Relaxed surfaces of Sc3PtIn2 (P-3m1)

Miller indices refer to the conventional cell with roughly a = 4.8 Å, c = 5.9 Å. A slab's termination, or an adsorbate's site, needn't be the most stable one. Unless it was free, the lattice is the bulk crystal's, which may come from another functional.

A (10-12) slab (10 In, 5 Pt and 15 Sc atoms), relaxed in r2SCAN with the first 6 atoms held:
30
Lattice="4.8709 0 0 0 10.37 0 0 0 24.8886" pbc="T T F"
Pt 2.435 0.074 12.444
Sc 0 1.739 12.356
Sc 0 5.259 12.444
In 2.435 6.973 12.423
In 2.435 3.546 12.465
Sc 0 8.779 12.533
In 2.435 3.695 6.919
In 2.435 0.193 7.395
Sc 0 5.431 7.418
Sc 0 8.595 7.467
Sc 0 2.269 7.777
Pt 2.435 7.032 7.966
Sc 2.435 5.044 9.757
In 0 0.068 9.856
In 0 6.941 9.95
Sc 2.435 8.748 10.022
Sc 2.435 1.866 10.077
Pt 0 3.484 10.304
Pt 0 7.034 14.585
Sc 2.435 8.653 14.811
Sc 2.435 1.771 14.867
In 0 3.578 14.938
In 0 0.08 15.032
Sc 2.435 5.474 15.132
Pt 2.435 3.486 16.923
Sc 0 8.25 17.111
Sc 0 1.923 17.421
Sc 0 5.088 17.47
In 2.435 10.326 17.494
In 2.435 6.824 17.969

A (10-11) slab (20 In, 10 Pt and 30 Sc atoms), relaxed in r2SCAN with the first 30 atoms held:
60
Lattice="7.7514 0 0 -3.0608 9.2484 0 0 0 32.1824" pbc="T T F"
Sc 3.857 1.277 11.996
Sc 2.327 5.901 11.996
Pt 1.63 3.105 12.635
Pt 0.099 7.729 12.635
Sc 0.933 0.309 13.273
Sc -0.598 4.933 13.273
In 6.267 2.074 13.772
In 4.737 6.698 13.772
Sc 3.975 3.881 14.363
Sc 2.445 8.505 14.363
In 3.213 1.063 14.954
In 1.683 5.688 14.954
Sc 0.796 2.829 15.453
Sc -0.734 7.453 15.453
Pt 0.099 0.033 16.091
Pt -1.431 4.657 16.091
Sc 5.623 1.861 16.73
Sc 4.093 6.485 16.73
In 3.207 3.627 17.229
In 1.676 8.251 17.229
Sc 2.445 0.809 17.819
Sc 0.914 5.433 17.819
In 0.153 2.616 18.41
In -1.378 7.24 18.41
Sc 5.487 4.381 18.909
Sc 3.957 9.006 18.909
Pt 4.79 1.585 19.548
Pt 3.26 6.21 19.548
Sc 2.563 3.413 20.186
Sc 1.032 8.038 20.186
Sc 2.986 0.976 7.788
In 0.212 2.446 7.897
In -1.362 7.409 7.881
Sc 3.681 8.856 8.503
Sc 5.257 4.333 8.586
In 0.298 5.238 9.441
Pt 4.924 1.643 9.489
Pt 3.378 6.195 9.646
Sc 2.511 3.35 9.864
Sc 0.956 8.064 9.906
In 1.435 0.467 10.227
Sc -0.537 2.576 10.928
Sc -2.017 6.854 10.906
In 3.338 8.815 11.441
In 4.792 4.137 11.503
In 1.628 0.553 20.679
In 0.021 5.123 20.741
Sc 6.957 2.114 21.254
Sc 5.377 7.085 21.276
In 4.985 4.223 21.956
Sc 3.909 1.34 22.318
Sc 2.403 5.875 22.277
Pt -0.019 7.744 22.537
Pt 1.496 3.047 22.693
In 3.061 8.701 22.742
Sc 1.163 0.357 23.596
Sc -0.321 5.082 23.679
In 6.208 2.244 24.286
In 4.721 6.529 24.302
Sc 3.434 3.714 24.394

A (11-20) slab (10 In, 5 Pt and 15 Sc atoms), relaxed in r2SCAN with the first 6 atoms held:
30
Lattice="6.0299 0 0 0 8.4366 0 0 0 24.6418" pbc="T T F"
Pt 0 0 12.321
Sc 3.015 0 12.321
Sc 0.896 2.812 12.321
In 3.994 2.812 12.321
In 2.036 5.624 12.321
Sc 5.134 5.624 12.321
In 3.836 2.882 7.012
In 2.194 5.555 7.012
Sc 3.015 0 7.32
Sc 0.816 2.752 7.469
Sc 5.214 5.685 7.469
Pt 0 0 7.93
In 2.033 1.38 9.817
Sc 3.015 4.218 9.797
In 3.997 7.057 9.817
Sc 5.085 1.473 9.879
Sc 0.945 6.963 9.879
Pt 0 4.218 10.174
Pt 0 4.218 14.468
In 2.033 1.38 14.825
Sc 5.085 1.473 14.763
Sc 3.015 4.218 14.845
Sc 0.945 6.963 14.763
In 3.997 7.057 14.825
Pt 0 0 16.712
Sc 0.816 2.752 17.173
Sc 5.214 5.685 17.173
Sc 3.015 0 17.322
In 3.836 2.882 17.629
In 2.194 5.555 17.629

A (0001) slab (6 In, 3 Pt and 9 Sc atoms), relaxed in r2SCAN with the first 8 atoms held:
18
Lattice="4.8709 0 0 -2.4354 4.2183 0 0 0 31.8499" pbc="T T F"
Sc 2.435 1.406 12.34
In 0 2.812 13.48
Sc 0 0 14.459
In 2.435 1.406 15.438
Sc 0 2.812 16.578
Pt 0 0 17.474
Sc 2.435 1.406 18.37
In 0 2.812 19.51
In 0 2.812 7.315
Sc 0 0 8.936
In 2.435 1.406 9.047
Sc 0 2.812 10.57
Pt 0 0 11.783
Sc 0 0 20.426
In 2.435 1.406 21.473
Sc 0 2.812 22.7
Pt 0 0 23.197
Sc 2.435 1.406 24.314
